Relaxed structures from a DFT study of In on Si's site at the double Shockley stacking fault (6,2) on (0001) in SiC (P63mc); 4H polytype

They can include metastable forms, forms that only their symmetry keeps from distorting, and reference structures, such as a clean host or a free molecule. Many lattices were held, and may come from another functional. Learned potentials proposed many of the starting structures, and made any amorphous part.

A periodic cell with the fault and a point defect at one site (144 C, 1 In and 143 Si atoms, charge -1), relaxed in r2SCAN:
288
Lattice="9.2277 -5.3276 0 0 10.6552 0 -1.538 0.8879 30.1994" pbc="T T T"
Si 4.614 -2.665 0.008
Si 7.69 -2.665 0.008
Si 0 -0.001 0.008
Si 3.076 -0.001 0.008
Si 6.152 -0.001 0.008
Si 1.538 2.663 0.008
Si 4.614 2.663 0.008
Si 7.69 2.663 0.008
Si 0 5.327 0.008
Si 3.076 5.327 0.008
Si 6.152 5.327 0.008
Si 1.538 7.991 0.008
C 4.614 -2.665 1.892
C 7.69 -2.665 1.892
C 0 -0.001 1.892
C 3.076 -0.001 1.891
C 6.152 -0.001 1.892
C 1.538 2.663 1.892
C 4.614 2.663 1.892
C 7.69 2.663 1.892
C 0.001 5.327 1.892
C 3.076 5.327 1.892
C 6.152 5.327 1.892
C 1.538 7.991 1.892
Si 7.69 -4.441 2.525
Si 3.076 -1.777 2.524
Si 6.152 -1.777 2.525
Si 1.538 0.887 2.525
Si 4.614 0.887 2.524
Si 7.69 0.887 2.524
Si 0 3.551 2.525
Si 3.076 3.551 2.525
Si 6.152 3.551 2.524
Si 1.538 6.215 2.524
Si 4.614 6.214 2.524
Si 0 8.879 2.525
C 7.69 -4.44 4.413
C 3.077 -1.776 4.412
C 6.153 -1.777 4.413
C 1.539 0.887 4.413
C 4.615 0.887 4.412
C 7.691 0.888 4.412
C 0.001 3.551 4.413
C 3.076 3.551 4.413
C 6.152 3.551 4.412
C 1.538 6.215 4.412
C 4.614 6.215 4.412
C 0.001 8.879 4.413
Si 4.614 -2.665 5.04
Si 7.691 -2.665 5.041
Si 0.001 0 5.041
Si 3.077 -0.001 5.041
Si 6.153 0 5.04
Si 1.538 2.663 5.041
Si 4.614 2.662 5.04
Si 7.69 2.664 5.04
Si 0.001 5.327 5.041
Si 3.076 5.327 5.04
Si 6.152 5.327 5.041
Si 1.539 7.991 5.04
C 7.69 -2.664 6.92
C 0 0 6.92
C 3.077 -0.001 6.92
C 6.154 0.001 6.918
C 1.538 2.664 6.92
C 4.614 2.662 6.918
C 7.689 2.665 6.918
C 0 5.329 6.92
C 3.075 5.328 6.918
C 6.151 5.327 6.92
C 1.54 7.992 6.918
C 4.614 7.99 6.918
Si 6.152 -3.552 7.557
Si 1.538 -0.888 7.557
Si 4.618 -0.89 7.554
Si 7.69 -0.888 7.557
Si 0 1.776 7.559
Si 3.076 1.776 7.557
Si 6.152 1.776 7.558
Si 1.538 4.44 7.557
Si 4.61 4.437 7.554
Si 7.69 4.44 7.557
Si 0 7.108 7.554
Si 3.076 7.103 7.558
C 1.54 -0.886 9.441
C 4.623 -0.893 9.434
C 7.692 -0.887 9.441
C 0.001 1.776 9.444
C 3.076 1.774 9.441
C 6.152 1.776 9.445
C 1.536 4.44 9.441
C 4.605 4.435 9.434
C 7.689 4.441 9.441
C 0 7.114 9.435
C 3.076 7.104 9.445
C 6.153 7.102 9.441
Si 4.618 -2.666 10.076
Si 7.691 -2.664 10.079
Si 0.001 0.001 10.079
Si 3.088 -0.007 10.062
Si 6.157 -0.002 10.076
Si 1.538 2.663 10.079
Si 4.611 2.661 10.076
Si 7.69 2.668 10.076
Si 0.001 5.341 10.062
Si 3.072 5.326 10.076
Si 6.141 5.321 10.062
Si 1.539 7.996 10.076
C 3.101 -0.014 11.925
C 6.129 5.314 11.925
C 0.001 5.355 11.925
C 7.693 -2.665 11.958
C 0.001 0.002 11.958
C 6.16 -0.002 11.957
C 1.537 2.662 11.959
C 4.609 2.658 11.957
C 7.688 2.671 11.957
C 3.069 5.326 11.957
C 1.541 7.999 11.957
C 4.62 7.985 11.957
Si 3.087 -1.778 12.589
Si 6.159 -1.78 12.593
Si 1.571 0.869 12.575
Si 4.622 0.88 12.589
Si 7.694 0.897 12.589
Si 3.07 3.548 12.593
Si 6.143 3.549 12.589
Si 0.001 3.588 12.575
Si 1.536 6.225 12.589
Si 4.608 6.208 12.589
Si 7.659 6.197 12.574
Si 0.001 8.887 12.593
C 1.73 0.777 14.397
C 0.001 3.772 14.397
C 7.5 6.105 14.397
C 6.162 -1.781 14.478
C 4.651 0.877 14.477
C 7.682 0.924 14.477
C 3.068 3.546 14.478
C 6.126 3.526 14.477
C 4.579 6.204 14.477
C 1.548 6.251 14.477
C 0.001 8.889 14.478
C 3.104 8.854 14.477
Si 1.572 -0.905 15.091
Si 4.626 -0.895 15.101
Si 7.693 -0.851 15.091
In 0.001 1.775 15.111
Si 3.109 1.755 15.091
Si 6.153 1.776 15.103
Si 4.604 4.433 15.101
Si 7.658 4.422 15.091
Si 1.537 4.477 15.091
Si 0.001 7.116 15.101
Si 3.077 7.103 15.102
Si 6.121 7.083 15.091
C 6.154 -3.552 16.996
C 1.538 -0.888 16.996
C 4.616 -0.889 16.997
C 7.691 -0.89 16.996
C 3.076 1.776 16.996
C 6.153 1.775 17
C 1.539 4.438 16.996
C 4.614 4.438 16.997
C 7.692 4.44 16.996
C 0.001 7.104 16.997
C 3.077 7.103 16.999
C 0.001 1.775 17.24
Si 4.617 -2.665 17.619
Si 3.075 0.001 17.617
Si 6.155 -0.003 17.619
Si 4.612 2.662 17.619
Si 7.691 2.666 17.619
Si 0.001 5.324 17.617
Si 3.075 5.325 17.619
Si 6.155 5.328 17.617
Si 1.538 7.994 17.619
Si 7.688 -2.663 17.662
Si 1.542 2.665 17.662
Si 0.001 10.651 17.662
C 4.612 -2.662 19.517
C 3.075 0 19.515
C 6.149 0 19.517
C 4.616 2.665 19.517
C 7.691 2.66 19.517
C 0 5.325 19.515
C 3.079 5.327 19.517
C 6.154 5.328 19.515
C 1.537 7.988 19.517
C 7.67 -2.653 19.554
C 1.558 2.675 19.554
C 0 10.632 19.554
Si 7.69 -4.44 20.147
Si 1.538 0.887 20.147
Si 4.612 0.889 20.135
Si 7.689 0.885 20.135
Si 0 3.551 20.147
Si 6.155 3.552 20.135
Si 1.539 6.213 20.135
Si 4.616 6.217 20.135
Si 3.074 8.879 20.135
Si 6.143 -1.771 20.154
Si 3.085 3.556 20.154
Si 0 8.868 20.154
C 6.143 -1.772 22.043
C 1.539 0.887 22.039
C 4.612 0.889 22.031
C 7.688 0.886 22.031
C -0.001 3.553 22.039
C 3.083 3.556 22.043
C 6.153 3.552 22.03
C 1.538 6.214 22.03
C 4.614 6.217 22.03
C 7.688 6.214 22.039
C -0.001 8.87 22.043
C 3.073 8.88 22.031
Si 6.15 -3.55 22.66
Si 4.608 -0.886 22.662
Si 7.687 -0.888 22.66
Si -0.001 1.776 22.66
Si 3.076 1.777 22.66
Si 6.151 1.776 22.656
Si 1.539 4.44 22.66
Si 4.618 4.442 22.662
Si 7.69 4.437 22.66
Si -0.001 7.098 22.662
Si 3.075 7.103 22.656
Si 1.536 9.765 22.66
C 6.15 -3.552 24.556
C 4.61 -0.887 24.557
C 7.688 -0.888 24.556
C -0.001 1.775 24.556
C 3.075 1.776 24.556
C 6.151 1.775 24.553
C 1.538 4.439 24.556
C 4.616 4.441 24.557
C 7.689 4.438 24.556
C -0.001 7.1 24.557
C 3.075 7.103 24.553
C 1.537 9.766 24.556
Si 6.15 -1.776 25.174
Si 1.537 0.887 25.175
Si 4.613 0.888 25.175
Si 7.688 0.887 25.175
Si -0.001 3.551 25.175
Si 3.077 3.552 25.175
Si 6.152 3.551 25.175
Si 1.538 6.214 25.175
Si 4.613 6.216 25.175
Si 7.689 6.215 25.175
Si -0.001 8.877 25.175
Si 3.074 8.879 25.175
C 6.151 -1.776 27.063
C 1.537 0.887 27.063
C 4.613 0.888 27.063
C 7.689 0.887 27.063
C -0.001 3.551 27.063
C 3.076 3.551 27.063
C 6.151 3.551 27.063
C 1.538 6.215 27.063
C 4.613 6.215 27.063
C 7.689 6.215 27.063
C -0.001 8.878 27.063
C 3.075 8.878 27.063
Si 4.613 -2.664 27.692
Si 7.689 -2.664 27.692
Si 3.075 -0.001 27.692
Si 6.151 -0.001 27.692
Si 1.538 2.663 27.691
Si 4.613 2.663 27.692
Si 7.689 2.663 27.692
Si -0.001 5.327 27.692
Si 3.076 5.327 27.692
Si 6.151 5.327 27.692
Si 1.537 7.991 27.692
Si -0.001 10.654 27.692
C 4.614 -2.665 29.584
C 7.689 -2.665 29.584
C 3.076 -0.001 29.584
C 6.152 -0.001 29.584
C 1.538 2.663 29.583
C 4.614 2.663 29.584
C 7.69 2.663 29.584
C 0 5.327 29.584
C 3.076 5.327 29.584
C 6.152 5.327 29.584
C 1.538 7.991 29.584
C 0 10.654 29.584

A periodic cell with the fault and a point defect at one site (144 C, 1 In and 143 Si atoms, charge -1), relaxed in r2SCAN:
288
Lattice="9.2277 -5.3276 0 0 10.6552 0 -1.538 0.8879 30.1994" pbc="T T T"
Si 4.614 -2.665 0.009
Si 7.69 -2.665 0.009
Si 3.076 -0.001 0.008
Si 6.152 -0.001 0.009
Si 1.538 2.663 0.008
Si 4.614 2.663 0.008
Si 7.69 2.663 0.009
Si 0 5.326 0.009
Si 3.076 5.327 0.009
Si 6.152 5.326 0.009
Si 1.538 7.991 0.009
Si 0 10.654 0.009
C 4.615 -2.665 1.895
C 7.691 -2.665 1.895
C 0.001 -0.001 1.895
C 3.077 -0.001 1.894
C 6.153 -0.001 1.895
C 1.539 2.663 1.894
C 4.615 2.663 1.894
C 7.69 2.663 1.895
C 0.001 5.326 1.895
C 3.077 5.326 1.895
C 6.152 5.326 1.895
C 1.539 7.99 1.895
Si 7.69 -4.441 2.525
Si 3.077 -1.777 2.526
Si 6.152 -1.777 2.526
Si 1.539 0.887 2.525
Si 4.615 0.887 2.525
Si 7.69 0.887 2.526
Si 0.001 3.55 2.526
Si 3.077 3.55 2.525
Si 6.152 3.55 2.526
Si 1.539 6.214 2.525
Si 4.614 6.214 2.526
Si 0.001 8.878 2.526
C 7.691 -4.441 4.415
C 3.077 -1.777 4.416
C 6.153 -1.777 4.415
C 1.539 0.887 4.415
C 4.615 0.887 4.415
C 7.691 0.887 4.416
C 0.001 3.551 4.415
C 3.077 3.551 4.415
C 6.153 3.551 4.415
C 1.539 6.215 4.415
C 4.615 6.214 4.416
C 0.001 8.878 4.416
Si 4.615 -2.665 5.041
Si 7.691 -2.665 5.041
Si 0.001 -0.001 5.041
Si 3.077 -0.001 5.041
Si 6.153 -0.001 5.041
Si 1.539 2.663 5.041
Si 4.615 2.662 5.041
Si 7.691 2.663 5.041
Si 0.001 5.327 5.041
Si 3.076 5.327 5.041
Si 6.153 5.327 5.041
Si 1.539 7.99 5.041
C 4.614 -2.664 6.923
C 7.69 -2.665 6.922
C 0 0 6.922
C 3.077 0 6.922
C 6.152 -0.001 6.923
C 1.538 2.663 6.922
C 4.614 2.663 6.922
C 7.69 2.663 6.923
C 0.001 5.327 6.922
C 3.076 5.327 6.922
C 6.152 5.327 6.923
C 1.538 7.991 6.923
Si 6.152 -3.552 7.558
Si 1.538 -0.887 7.556
Si 4.614 -0.889 7.558
Si 7.691 -0.889 7.556
Si 0.001 1.775 7.558
Si 3.076 1.775 7.558
Si 6.153 1.775 7.558
Si 1.539 4.439 7.558
Si 4.613 4.438 7.556
Si 7.69 4.439 7.558
Si 0 7.103 7.558
Si 3.077 7.103 7.558
C 6.152 -3.552 9.445
C 1.539 -0.886 9.441
C 4.615 -0.888 9.445
C 7.693 -0.89 9.44
C 0.001 1.776 9.444
C 3.076 1.776 9.444
C 6.153 1.775 9.445
C 1.539 4.439 9.445
C 4.612 4.438 9.441
C 7.69 4.439 9.445
C 0.001 7.104 9.445
C 3.076 7.104 9.445
Si 4.615 -2.664 10.077
Si 7.691 -2.664 10.075
Si 0.001 0 10.075
Si 3.076 0 10.075
Si 6.157 -0.003 10.071
Si 1.539 2.663 10.077
Si 4.614 2.664 10.075
Si 7.691 2.663 10.077
Si 0.001 5.326 10.075
Si 3.077 5.327 10.075
Si 6.149 5.325 10.072
Si 1.539 7.996 10.072
C 6.162 -0.006 11.946
C 6.144 5.322 11.947
C 1.539 8.001 11.947
C 4.615 -2.664 11.958
C 7.692 -2.666 11.953
C 0 0.001 11.953
C 3.078 0.001 11.953
C 1.539 2.664 11.957
C 4.614 2.662 11.953
C 7.691 2.663 11.958
C 0.003 5.327 11.953
C 3.075 5.327 11.953
Si 3.077 -1.772 12.59
Si 6.157 -1.779 12.59
Si 1.539 0.889 12.594
Si 4.626 0.881 12.576
Si 7.695 0.886 12.59
Si 6.149 3.549 12.59
Si 0.002 3.551 12.594
Si 3.076 3.551 12.594
Si 1.539 6.228 12.576
Si 4.611 6.213 12.59
Si 7.68 6.209 12.576
Si 0.001 8.883 12.59
C 4.639 0.874 14.439
C 1.539 6.243 14.439
C 7.667 6.202 14.439
C 3.079 -1.768 14.472
C 6.159 -1.782 14.472
C 1.539 0.891 14.474
C 7.699 0.885 14.472
C 3.075 3.55 14.473
C 6.147 3.546 14.472
C 0.004 3.55 14.473
C 4.607 6.213 14.472
C -0.001 8.887 14.472
Si 1.539 -0.881 15.108
Si 4.625 -0.89 15.103
Si 7.698 -0.892 15.108
Si -0.031 1.757 15.089
Si 3.109 1.757 15.089
Si 6.16 1.768 15.103
Si 4.608 4.435 15.108
Si 7.681 4.437 15.103
Si 1.539 4.476 15.089
Si 0.004 7.113 15.103
Si 3.074 7.113 15.103
Si 6.146 7.096 15.103
C -0.19 1.666 16.911
C 3.269 1.665 16.911
C 1.539 4.66 16.911
C 1.539 -0.878 16.993
C 4.642 -0.914 16.991
C 7.7 -0.894 16.993
C 6.189 1.765 16.991
C 4.606 4.434 16.993
C 7.664 4.414 16.991
C -0.007 7.139 16.991
C 3.086 7.139 16.992
C 6.117 7.092 16.991
Si 4.615 -2.664 17.617
Si 7.66 -2.685 17.606
Si 3.11 -0.017 17.606
Si 6.165 -0.007 17.616
Si 4.646 2.643 17.605
In 1.54 2.663 17.624
Si 7.691 2.663 17.617
Si 6.141 5.321 17.616
Si 0.003 5.365 17.606
Si 3.075 5.364 17.606
Si 1.539 8.004 17.616
Si -0.032 10.638 17.606
C 4.615 -2.664 19.514
C 7.692 -2.664 19.511
C 0.001 0.001 19.511
C 3.076 0.001 19.511
C 6.154 -0.001 19.511
C 4.613 2.663 19.51
C 7.69 2.664 19.514
C 0.001 5.326 19.511
C 3.076 5.326 19.511
C 6.151 5.327 19.511
C 1.538 7.992 19.511
C 1.539 2.663 19.753
Si 7.692 -4.439 20.131
Si 3.076 -1.773 20.133
Si 6.155 -1.777 20.133
Si 4.612 0.889 20.131
Si 7.693 0.886 20.133
Si 6.149 3.55 20.133
Si 1.538 6.213 20.131
Si 4.612 6.213 20.133
Si 0.001 8.882 20.133
Si 1.538 0.885 20.176
Si -0.002 3.553 20.175
Si 3.079 3.553 20.176
C 7.69 -4.439 22.029
C 6.15 -1.774 22.03
C 4.612 0.888 22.029
C 7.687 0.888 22.03
C 6.153 3.554 22.03
C 1.538 6.214 22.029
C 4.616 6.216 22.03
C 0.001 8.877 22.03
C 3.074 8.877 22.03
C 1.538 0.865 22.067
C -0.02 3.563 22.066
C 3.095 3.563 22.067
Si 6.152 -3.55 22.654
Si 4.611 -0.888 22.654
Si 7.681 -0.883 22.671
Si 0 1.776 22.664
Si 3.076 1.776 22.664
Si 6.15 1.778 22.654
Si 1.538 4.44 22.664
Si 4.623 4.445 22.672
Si 7.692 4.44 22.654
Si -0.002 7.101 22.654
Si 3.077 7.101 22.654
Si 1.538 9.757 22.672
C 6.152 -3.55 24.554
C 4.611 -0.888 24.554
C 7.682 -0.884 24.566
C -0.002 1.775 24.561
C 3.076 1.775 24.562
C 6.15 1.778 24.554
C 1.537 4.441 24.561
C 4.621 4.444 24.566
C 7.691 4.439 24.554
C -0.002 7.102 24.554
C 3.076 7.102 24.554
C 1.537 9.759 24.566
Si 7.689 -4.44 25.174
Si 6.148 -1.775 25.177
Si 1.538 0.885 25.175
Si 4.613 0.888 25.174
Si 7.687 0.89 25.177
Si -0.003 3.553 25.175
Si 3.078 3.553 25.175
Si 6.154 3.552 25.177
Si 1.538 6.215 25.174
Si 4.616 6.217 25.177
Si -0.001 8.876 25.177
Si 3.076 8.876 25.177
C 6.15 -1.777 27.067
C 1.538 0.887 27.066
C 4.614 0.887 27.065
C 7.689 0.889 27.067
C -0.001 3.552 27.066
C 3.076 3.552 27.066
C 6.153 3.551 27.067
C 1.538 6.216 27.065
C 4.614 6.217 27.067
C 7.689 6.215 27.065
C -0.001 8.878 27.067
C 3.077 8.878 27.067
Si 4.614 -2.664 27.695
Si 7.689 -2.665 27.692
Si 3.076 -0.001 27.692
Si 6.152 -0.001 27.693
Si 1.538 2.663 27.692
Si 4.614 2.663 27.692
Si 7.69 2.663 27.695
Si 0 5.327 27.692
Si 3.076 5.327 27.692
Si 6.151 5.327 27.693
Si 1.538 7.991 27.693
Si -0.001 10.654 27.692
C 4.614 -2.665 29.588
C 7.69 -2.665 29.587
C 3.076 -0.001 29.587
C 6.152 -0.001 29.587
C 1.538 2.663 29.586
C 4.614 2.663 29.587
C 7.69 2.663 29.588
C 0 5.327 29.586
C 3.076 5.327 29.586
C 6.152 5.327 29.587
C 1.538 7.991 29.587
C 0 10.654 29.586

A periodic cell with the fault and a point defect at one site (144 C, 1 In and 143 Si atoms, charge -1), relaxed in r2SCAN:
288
Lattice="9.2277 -5.3276 0 0 10.6552 0 -1.538 0.8879 30.1994" pbc="T T T"
Si 4.613 -2.664 0.006
Si 7.69 -2.665 0.007
Si 0 -0.001 0.008
Si 3.075 -0.001 0.007
Si 6.151 -0.001 0.006
Si 1.538 2.663 0.008
Si 4.613 2.663 0.007
Si 7.69 2.664 0.006
Si 0 5.327 0.006
Si 3.075 5.327 0.006
Si 6.152 5.327 0.006
Si 1.538 7.991 0.007
C 4.614 -2.664 1.887
C 7.69 -2.665 1.888
C 0.001 0 1.889
C 3.076 -0.001 1.889
C 6.152 -0.001 1.887
C 1.538 2.663 1.889
C 4.614 2.663 1.889
C 7.69 2.664 1.887
C 0.001 5.327 1.887
C 3.076 5.327 1.887
C 6.153 5.327 1.887
C 1.538 7.991 1.888
Si 7.69 -4.44 2.524
Si 3.076 -1.776 2.524
Si 6.152 -1.777 2.523
Si 1.538 0.887 2.525
Si 4.614 0.887 2.524
Si 7.69 0.887 2.52
Si 0 3.551 2.524
Si 3.076 3.551 2.524
Si 6.152 3.551 2.523
Si 1.538 6.215 2.523
Si 4.614 6.215 2.52
Si 0 8.879 2.524
C 7.69 -4.44 4.41
C 3.076 -1.776 4.41
C 6.153 -1.776 4.409
C 1.538 0.888 4.411
C 4.614 0.888 4.41
C 7.69 0.888 4.403
C 0 3.552 4.41
C 3.076 3.552 4.41
C 6.151 3.551 4.409
C 1.538 6.216 4.408
C 4.614 6.215 4.403
C 0 8.879 4.41
Si 7.69 -2.664 5.041
Si 0 0 5.042
Si 3.076 0 5.042
Si 6.154 0 5.036
Si 1.538 2.664 5.042
Si 4.614 2.663 5.041
Si 7.689 2.661 5.036
Si -0.002 5.329 5.036
Si 3.078 5.329 5.036
Si 6.149 5.328 5.036
Si 1.538 7.992 5.041
Si 4.615 7.989 5.036
C 7.69 -2.664 6.919
C 3.078 -0.001 6.92
C 6.157 0 6.912
C 1.538 2.667 6.92
C 4.613 2.664 6.92
C 7.687 2.659 6.912
C -0.003 5.332 6.911
C 3.079 5.332 6.912
C 6.146 5.328 6.912
C 1.538 7.992 6.919
C 4.616 7.987 6.912
C -0.003 10.654 6.92
Si 4.625 -0.894 7.545
Si 7.679 4.434 7.545
Si 1.538 4.452 7.545
Si 1.538 -0.887 7.562
Si 7.693 -0.888 7.557
Si 0 1.776 7.562
Si 3.075 1.776 7.562
Si 6.15 1.773 7.557
Si 4.61 4.44 7.557
Si -0.002 7.106 7.557
Si 3.077 7.106 7.557
Si 6.153 7.101 7.557
C 1.538 -0.885 9.447
C 4.639 -0.902 9.413
C 7.698 -0.889 9.444
C 0.002 1.775 9.447
C 3.074 1.775 9.447
C 6.147 1.769 9.444
C 4.605 4.439 9.444
C 7.665 4.426 9.413
C 1.538 4.469 9.413
C -0.003 7.112 9.444
C 3.079 7.112 9.444
C 6.157 7.097 9.444
Si 4.624 -2.666 10.075
Si 7.696 -2.667 10.078
Si 3.108 -0.019 10.061
Si 6.159 -0.008 10.075
Si 1.538 2.701 10.061
Si 4.608 2.66 10.079
Si 7.68 2.661 10.075
Si 0.003 5.338 10.075
Si 3.073 5.338 10.075
Si 6.145 5.32 10.075
Si 1.538 7.999 10.079
Si -0.032 10.637 10.061
C 3.266 -0.11 11.883
C 1.538 2.884 11.883
C -0.19 10.545 11.883
C 7.699 -2.669 11.963
C 6.188 -0.011 11.962
C 7.663 2.638 11.963
C 4.606 2.659 11.963
C 6.117 5.317 11.963
C -0.008 5.364 11.963
C 3.085 5.364 11.962
C 1.539 8.001 11.963
C 4.641 7.966 11.962
Si 3.109 -1.793 12.577
Si 6.164 -1.782 12.587
In 1.538 0.888 12.599
Si 4.646 0.868 12.577
Si 7.69 0.888 12.588
Si 6.141 3.545 12.587
Si 0.002 3.589 12.577
Si 3.074 3.589 12.577
Si 1.538 6.228 12.587
Si 4.614 6.216 12.588
Si 7.659 6.195 12.577
Si -0.033 8.862 12.577
C 7.692 -4.44 14.482
C 3.076 -1.775 14.482
C 6.153 -1.777 14.482
C 4.613 0.888 14.482
C 7.69 0.887 14.485
C 0.001 3.55 14.482
C 3.076 3.55 14.482
C 6.152 3.551 14.482
C 1.539 6.216 14.482
C 4.614 6.215 14.485
C 0.001 8.88 14.482
C 1.539 0.888 14.728
Si 6.155 -3.553 15.105
Si 4.612 -0.887 15.103
Si 7.692 -0.89 15.105
Si -0.003 1.777 15.148
Si 3.08 1.777 15.149
Si 6.15 1.775 15.105
Si 1.539 4.437 15.103
Si 4.613 4.437 15.105
Si 7.693 4.441 15.103
Si 0.001 7.106 15.105
Si 3.076 7.106 15.105
Si 1.539 9.763 15.149
C 6.151 -3.55 17.003
C 4.613 -0.888 17.001
C 7.687 -0.888 17.003
C -0.02 1.787 17.04
C 3.097 1.787 17.04
C 6.155 1.777 17.003
C 1.539 4.437 17.001
C 4.618 4.439 17.003
C 7.692 4.44 17.001
C 0.002 7.1 17.003
C 3.076 7.1 17.003
C 1.539 9.743 17.04
Si 7.681 -2.659 17.64
Si 0.001 -0.001 17.633
Si 3.077 -0.001 17.633
Si 6.151 0.001 17.621
Si 1.539 2.663 17.633
Si 4.624 2.668 17.64
Si 7.693 2.664 17.622
Si 0 5.324 17.621
Si 3.078 5.324 17.621
Si 6.154 5.329 17.621
Si 1.539 7.98 17.64
Si 4.612 7.991 17.621
C 7.682 -2.66 19.53
C 3.078 -0.002 19.526
C 6.151 0 19.517
C 1.538 2.665 19.526
C 4.622 2.667 19.53
C 7.692 2.663 19.517
C 0 5.325 19.517
C 3.077 5.325 19.517
C 6.153 5.328 19.517
C 1.538 7.982 19.53
C 4.612 7.991 19.517
C -0.001 10.654 19.526
Si 7.689 -4.439 20.142
Si 6.147 -1.774 20.143
Si 1.538 0.887 20.142
Si 4.615 0.889 20.142
Si 7.69 0.887 20.137
Si -0.002 3.551 20.142
Si 3.078 3.551 20.142
Si 6.156 3.554 20.143
Si 1.538 6.21 20.143
Si 4.614 6.215 20.137
Si 0.001 8.877 20.142
Si 3.075 8.877 20.142
C 6.148 -1.775 22.033
C 1.537 0.887 22.033
C 4.614 0.888 22.033
C 7.689 0.887 22.029
C -0.002 3.552 22.033
C 3.076 3.552 22.033
C 6.154 3.553 22.033
C 1.537 6.212 22.033
C 4.613 6.215 22.029
C 7.688 6.216 22.033
C -0.001 8.878 22.033
C 3.075 8.878 22.033
Si 6.15 -3.552 22.658
Si 4.612 -0.888 22.66
Si 7.688 -0.888 22.658
Si -0.001 1.776 22.658
Si 3.075 1.776 22.658
Si 6.152 1.776 22.658
Si 1.537 4.438 22.66
Si 4.614 4.44 22.658
Si 7.69 4.44 22.66
Si -0.001 7.102 22.658
Si 3.075 7.102 22.658
Si 1.537 9.766 22.658
C 4.612 -0.888 24.553
C 7.688 -0.888 24.552
C -0.002 1.775 24.552
C 3.075 1.775 24.552
C 6.151 1.775 24.552
C 1.537 4.438 24.553
C 4.613 4.439 24.552
C 7.689 4.439 24.553
C -0.001 7.102 24.552
C 3.074 7.103 24.552
C 6.15 7.103 24.552
C 1.537 9.767 24.552
Si 6.15 -1.776 25.174
Si 1.537 0.887 25.174
Si 4.613 0.888 25.174
Si 7.688 0.887 25.174
Si -0.002 3.551 25.174
Si 3.075 3.551 25.174
Si 6.151 3.551 25.174
Si 1.537 6.215 25.174
Si 4.613 6.215 25.174
Si 7.688 6.215 25.174
Si -0.001 8.879 25.174
Si 3.074 8.878 25.174
C 7.689 -4.44 27.06
C 6.151 -1.777 27.059
C 1.537 0.887 27.059
C 4.613 0.888 27.06
C 7.689 0.887 27.059
C -0.001 3.551 27.06
C 3.075 3.551 27.06
C 6.151 3.551 27.059
C 1.537 6.215 27.059
C 4.613 6.215 27.059
C -0.001 8.879 27.06
C 3.075 8.879 27.06
Si 7.689 -2.664 27.691
Si 3.075 -0.001 27.69
Si 6.151 -0.001 27.69
Si 1.537 2.663 27.691
Si 4.613 2.663 27.691
Si 7.689 2.663 27.69
Si -0.001 5.327 27.69
Si 3.075 5.327 27.69
Si 6.151 5.327 27.69
Si 1.537 7.991 27.691
Si 4.613 7.991 27.69
Si -0.001 10.655 27.691
C 4.614 -2.664 29.58
C 7.69 -2.665 29.581
C 0 -0.001 29.581
C 3.075 0 29.58
C 6.151 -0.001 29.58
C 1.538 2.663 29.581
C 4.614 2.663 29.58
C 7.69 2.663 29.58
C 0 5.327 29.58
C 3.076 5.327 29.58
C 6.152 5.327 29.58
C 1.538 7.991 29.58
